Relaxed surfaces of CaV4O10 (Pmm2)

Miller indices refer to the conventional cell with roughly a = 3.6 Å, b = 11.5 Å, c = 5.0 Å. A slab's termination, or an adsorbate's site, needn't be the most stable one. Unless it was free, the lattice is the bulk crystal's, which may come from another functional.

A (010) slab (4 Ca, 40 O and 16 V atoms), relaxed in r2SCAN+U with the first 32 atoms held:
60
Lattice="7.1554 0 0 0 9.6331 0 0 0 26.3086" pbc="T T F"
O 0 3.245 9.908
O 3.578 3.245 9.908
O 0 8.062 9.908
O 3.578 8.062 9.908
V 1.789 2.564 10.152
V 5.367 2.564 10.152
V 1.789 7.38 10.152
V 5.367 7.38 10.152
O 1.789 0.947 10.466
O 5.367 0.947 10.466
O 1.789 5.763 10.466
O 5.367 5.763 10.466
O 1.789 3.297 11.905
O 5.367 3.297 11.905
Ca 0 4.789 11.905
Ca 3.578 4.789 11.905
O 1.789 8.113 11.905
O 5.367 8.113 11.905
Ca 0 9.605 11.905
Ca 3.578 9.605 11.905
O 1.789 0.947 13.343
O 5.367 0.947 13.343
O 1.789 5.763 13.343
O 5.367 5.763 13.343
V 1.789 2.564 13.657
V 5.367 2.564 13.657
V 1.789 7.38 13.657
V 5.367 7.38 13.657
O 0 3.245 13.901
O 3.578 3.245 13.901
O 0 8.062 13.901
O 3.578 8.062 13.901
O 0 3.109 6.319
O 3.578 3.109 6.318
O 0 7.976 6.495
O 3.578 7.977 6.495
O 0 0.764 7.732
O 3.578 0.764 7.732
V 0 2.538 7.771
V 3.578 2.538 7.771
V 0 8.634 7.916
V 3.578 8.634 7.916
O 1.789 2.825 8.231
O 5.366 2.825 8.231
O 1.789 8.186 8.353
O 5.367 8.186 8.353
O 1.789 3.37 15.455
O 5.367 3.37 15.455
O 1.789 7.643 15.578
O 5.367 7.643 15.578
V 0 3.819 15.892
V 3.578 3.818 15.892
V 0 7.355 16.038
V 3.577 7.355 16.038
O 0.001 5.581 16.075
O 3.577 5.581 16.075
O 0 3.161 17.314
O 3.578 3.16 17.314
O 0 7.924 17.492
O 3.577 7.925 17.491

A (010) slab (4 Ca, 40 O and 16 V atoms), relaxed in r2SCAN+U with the first 14 atoms held:
60
Lattice="7.1554 0 0 0 9.6331 0 0 0 26.3086" pbc="T T F"
O 0 3.109 6.318
O 3.578 3.109 6.318
O 0 7.976 6.494
O 3.578 7.977 6.494
O 0 0.764 7.731
O 3.578 0.764 7.731
V 0 2.538 7.771
V 3.578 2.538 7.77
V 0 8.634 7.915
V 3.578 8.634 7.915
O 1.789 2.825 8.23
O 5.366 2.825 8.23
O 1.789 8.186 8.353
O 5.367 8.186 8.353
O 0 3.175 9.807
O 3.578 3.176 9.807
O 0 8.209 9.966
O 3.578 8.209 9.966
V 1.789 2.55 10.167
V 5.366 2.55 10.167
V 1.789 7.594 10.218
V 5.367 7.594 10.218
O 1.79 5.947 10.386
O 5.368 5.947 10.386
O 1.79 0.957 10.584
O 5.367 0.957 10.584
Ca 0 4.873 11.711
Ca 3.578 4.874 11.711
O 1.789 3.401 11.838
O 5.367 3.401 11.838
O 1.789 8.238 12.027
O 5.367 8.238 12.027
Ca 0 0.079 12.118
Ca 3.578 0.079 12.118
O 1.789 5.747 13.179
O 5.367 5.747 13.179
O 1.79 1.146 13.48
O 5.368 1.146 13.48
V 1.789 2.798 13.644
V 5.366 2.798 13.644
V 1.789 7.311 13.684
V 5.367 7.311 13.684
O 0 3.405 13.897
O 3.578 3.405 13.897
O 0 7.906 14.133
O 3.578 7.906 14.133
O 1.789 3.621 15.415
O 5.367 3.621 15.416
O 1.789 7.259 15.619
O 5.367 7.259 15.619
V 0 3.827 15.937
V 3.578 3.827 15.937
V 0 7.209 16.115
V 3.578 7.209 16.115
O 0.001 5.48 16.569
O 3.577 5.48 16.569
O 0 2.825 17.139
O 3.578 2.825 17.139
O 0 8.112 17.387
O 3.577 8.112 17.387

A (010) slab with H added as an adsorbate (4 Ca, 1 H, 40 O and 16 V atoms, net moment 1 μB), relaxed in r2SCAN+U with the first 14 atoms held:
61
Lattice="7.1554 0 0 0 9.6331 0 0 0 26.3086" pbc="T T F"
O 0 3.109 6.318
O 3.578 3.109 6.318
O 0 7.976 6.494
O 3.578 7.977 6.494
O 0 0.764 7.731
O 3.578 0.764 7.731
V 0 2.538 7.771
V 3.578 2.538 7.77
V 0 8.634 7.915
V 3.578 8.634 7.915
O 1.789 2.825 8.23
O 5.366 2.825 8.23
O 1.789 8.186 8.353
O 5.367 8.186 8.353
O 0 3.173 9.804
O 3.578 3.162 9.811
O 0 8.203 9.967
O 3.578 8.222 9.97
V 1.787 2.537 10.167
V 5.368 2.536 10.168
V 1.791 7.601 10.22
V 5.364 7.601 10.221
O 1.802 5.95 10.361
O 5.356 5.95 10.361
O 1.782 0.948 10.593
O 5.376 0.947 10.595
Ca 7.154 4.882 11.643
Ca 3.578 4.878 11.683
O 1.785 3.396 11.834
O 5.369 3.394 11.836
O 1.792 8.232 12.033
O 5.365 8.23 12.034
Ca 3.579 0.062 12.129
Ca 0 0.058 12.162
O 1.75 5.729 13.12
O 5.406 5.731 13.116
O 1.818 1.17 13.492
O 5.336 1.171 13.497
V 1.798 2.821 13.641
V 5.354 2.822 13.643
V 1.779 7.272 13.69
V 5.379 7.27 13.693
O 3.577 3.446 13.902
O 7.153 3.368 13.92
O 3.581 7.848 14.139
O 0.001 7.953 14.136
O 1.769 3.728 15.398
O 5.381 3.738 15.403
O 1.808 7.028 15.602
O 5.348 7.003 15.608
V 3.574 3.824 15.935
V 7.154 3.768 15.916
V 3.579 7.127 16.085
V -0.001 7.356 16.098
O 3.567 5.386 16.7
O 0.011 5.405 16.837
O 7.15 2.639 16.994
O 3.576 2.713 17.045
O 3.58 8.116 17.296
O 7.15 8.414 17.252
H 7.12 5.333 17.799

A (010) slab with H added as an adsorbate (4 Ca, 1 H, 40 O and 16 V atoms, net moment 1 μB), relaxed in r2SCAN+U with the first 14 atoms held:
61
Lattice="7.1554 0 0 0 9.6331 0 0 0 26.3086" pbc="T T F"
O 0 3.109 6.318
O 3.578 3.109 6.318
O 0 7.976 6.494
O 3.578 7.977 6.494
O 0 0.764 7.731
O 3.578 0.764 7.731
V 0 2.538 7.771
V 3.578 2.538 7.77
V 0 8.634 7.915
V 3.578 8.634 7.915
O 1.789 2.825 8.23
O 5.366 2.825 8.23
O 1.789 8.186 8.353
O 5.367 8.186 8.353
O 0 3.209 9.797
O 3.578 3.183 9.819
O 3.578 8.186 9.923
O 0 8.165 9.987
V 1.783 2.581 10.168
V 5.373 2.582 10.168
V 1.802 7.555 10.212
V 5.353 7.552 10.209
O 1.807 5.91 10.407
O 5.353 5.908 10.404
O 1.773 0.98 10.557
O 5.384 0.981 10.559
Ca 0.003 4.903 11.737
Ca 3.577 4.884 11.794
O 1.765 3.415 11.857
O 5.393 3.417 11.856
Ca 3.577 0.113 12.006
O 1.895 8.204 12
O 5.259 8.204 11.998
Ca 0 0.016 12.051
O 1.726 5.8 13.279
O 5.429 5.796 13.263
O 1.85 1.097 13.436
O 5.312 1.099 13.435
V 1.816 2.741 13.635
V 5.345 2.744 13.633
V 1.717 7.385 13.714
V 5.437 7.38 13.707
O 3.579 3.439 13.839
O 7.151 8.077 13.782
O 0.004 3.27 13.95
O 3.585 7.897 14.201
O 5.341 3.465 15.441
O 1.822 3.449 15.451
O 1.608 7.402 15.729
O 5.552 7.379 15.7
V 0.004 3.601 15.934
V 3.583 3.879 15.934
V 3.572 7.384 16.007
O 3.584 5.6 16.239
V 7.149 6.996 16.456
O 0.003 5.233 16.622
O 7.147 2.517 17.069
O 3.589 3.156 17.327
O 3.656 8.587 17.263
H 4.407 8.773 17.843
O 7.094 7.613 17.898

A (010) slab with H added as an adsorbate (4 Ca, 1 H, 40 O and 16 V atoms, net moment 1 μB), relaxed in r2SCAN+U with the first 14 atoms held:
61
Lattice="7.1554 0 0 0 9.6331 0 0 0 26.3086" pbc="T T F"
O 0 3.109 6.318
O 3.578 3.109 6.318
O 0 7.976 6.494
O 3.578 7.977 6.494
O 0 0.764 7.731
O 3.578 0.764 7.731
V 0 2.538 7.771
V 3.578 2.538 7.77
V 0 8.634 7.915
V 3.578 8.634 7.915
O 1.789 2.825 8.23
O 5.366 2.825 8.23
O 1.789 8.186 8.353
O 5.367 8.186 8.353
O 0 3.213 9.791
O 3.578 3.181 9.823
O 3.578 8.182 9.917
O 0 8.174 9.995
V 1.781 2.583 10.168
V 5.375 2.583 10.168
V 1.802 7.557 10.214
V 5.353 7.555 10.21
O 1.802 5.913 10.41
O 5.357 5.91 10.403
O 1.771 0.981 10.557
O 5.386 0.982 10.557
Ca 0.001 4.91 11.741
Ca 3.578 4.887 11.795
O 1.762 3.42 11.855
O 5.395 3.42 11.854
Ca 7.155 0.013 12.045
Ca 3.578 0.122 12.005
O 1.909 8.203 12.004
O 5.245 8.202 12
O 1.728 5.801 13.281
O 5.426 5.797 13.265
O 1.854 1.099 13.434
O 5.307 1.101 13.435
V 1.817 2.743 13.633
V 5.342 2.745 13.631
V 1.715 7.386 13.718
V 5.436 7.381 13.708
O 3.579 3.443 13.833
O 7.15 8.076 13.759
O 0.003 3.265 13.952
O 3.584 7.892 14.219
O 1.824 3.456 15.446
O 5.338 3.466 15.441
O 1.594 7.388 15.739
O 5.566 7.357 15.711
V 0.004 3.583 15.933
V 3.582 3.876 15.935
V 3.573 7.377 16.021
O 3.584 5.597 16.245
V 7.149 6.965 16.485
O 0.008 5.201 16.656
O 7.15 2.474 17.043
O 3.586 3.155 17.33
O 3.666 8.561 17.289
O 7.091 7.58 17.929
H 4.364 8.698 17.942

A (010) slab with H added as an adsorbate (4 Ca, 1 H, 40 O and 16 V atoms, net moment 1 μB), relaxed in r2SCAN+U with the first 14 atoms held:
61
Lattice="7.1554 0 0 0 9.6331 0 0 0 26.3086" pbc="T T F"
O 0 3.109 6.318
O 3.578 3.109 6.318
O 0 7.976 6.494
O 3.578 7.977 6.494
O 0 0.764 7.731
O 3.578 0.764 7.731
V 0 2.538 7.771
V 3.578 2.538 7.77
V 0 8.634 7.915
V 3.578 8.634 7.915
O 1.789 2.825 8.23
O 5.366 2.825 8.23
O 1.789 8.186 8.353
O 5.367 8.186 8.353
O 0 3.169 9.829
O 3.578 3.194 9.79
O 0 8.206 9.961
O 3.578 8.185 9.959
V 1.797 2.562 10.17
V 5.358 2.56 10.172
V 1.785 7.576 10.21
V 5.37 7.577 10.21
O 1.778 5.932 10.391
O 5.381 5.932 10.394
O 1.803 0.965 10.578
O 5.355 0.963 10.577
Ca 3.58 4.896 11.712
O 1.835 3.404 11.846
O 5.321 3.398 11.85
Ca 7.153 4.841 11.754
O 1.787 8.232 12.011
O 5.367 8.233 12.01
Ca 0 0.076 12.077
Ca 3.577 0.075 12.095
O 1.811 5.746 13.221
O 5.347 5.752 13.227
O 1.767 1.146 13.456
O 5.388 1.134 13.452
V 1.759 2.79 13.655
V 5.396 2.777 13.663
V 1.793 7.327 13.673
V 5.361 7.333 13.675
O 7.151 3.455 13.804
O 3.583 3.395 13.971
O 0.002 7.928 14.103
O 3.575 7.935 14.095
O 5.447 3.342 15.544
O 1.707 3.389 15.515
O 1.798 7.366 15.61
O 5.356 7.398 15.611
V 3.578 3.737 15.879
V 7.151 3.789 16.077
V 3.578 7.204 16.094
V 7.153 7.268 16.083
O 3.595 5.43 16.346
O 7.138 5.526 16.41
O 3.538 2.509 17.162
O 0.009 8.107 17.403
H 2.657 2.277 17.489
O 0.057 3.074 17.475
O 3.569 7.955 17.464

A (010) slab (4 Ca, 40 O and 16 V atoms), relaxed in r2SCAN+U with the first 14 atoms held:
60
Lattice="7.1554 0 0 0 9.6331 0 0 0 26.3086" pbc="T T F"
O 0 3.109 6.318
O 3.578 3.109 6.318
O 0 7.976 6.494
O 3.578 7.977 6.494
O 0 0.764 7.731
O 3.578 0.764 7.731
V 0 2.538 7.771
V 3.578 2.538 7.77
V 0 8.634 7.915
V 3.578 8.634 7.915
O 1.789 2.825 8.23
O 5.366 2.825 8.23
O 1.789 8.186 8.353
O 5.367 8.186 8.353
O 0 3.2 9.798
O 3.578 3.171 9.818
O 3.578 8.189 9.922
O 0 8.187 9.999
V 1.782 2.566 10.167
V 5.373 2.566 10.167
V 1.801 7.57 10.216
V 5.354 7.57 10.216
O 1.796 5.923 10.394
O 5.362 5.923 10.393
O 1.773 0.969 10.566
O 5.385 0.969 10.566
Ca 0 4.897 11.715
O 1.776 3.409 11.848
O 5.379 3.409 11.848
Ca 3.578 4.89 11.761
Ca 3.578 0.122 12.03
O 1.905 8.21 12.013
O 5.25 8.21 12.012
Ca 0 9.631 12.085
O 1.756 5.778 13.217
O 5.401 5.778 13.216
O 1.838 1.118 13.455
O 5.32 1.118 13.454
V 1.807 2.763 13.633
V 5.348 2.764 13.632
V 1.733 7.348 13.709
V 5.423 7.348 13.708
O 0 8.03 13.816
O 0 3.298 13.933
O 3.578 3.425 13.872
O 3.579 7.863 14.269
O 1.807 3.565 15.421
O 5.348 3.568 15.419
O 1.636 7.219 15.699
O 5.518 7.216 15.699
V 0 3.602 15.927
V 3.578 3.818 15.942
V 3.573 7.214 16.072
O 3.577 5.495 16.537
V 7.153 6.914 16.461
O 0 5.171 16.765
O 7.154 2.422 16.956
O 3.58 2.862 17.181
O 3.578 8.186 17.294
O 7.151 7.605 17.858
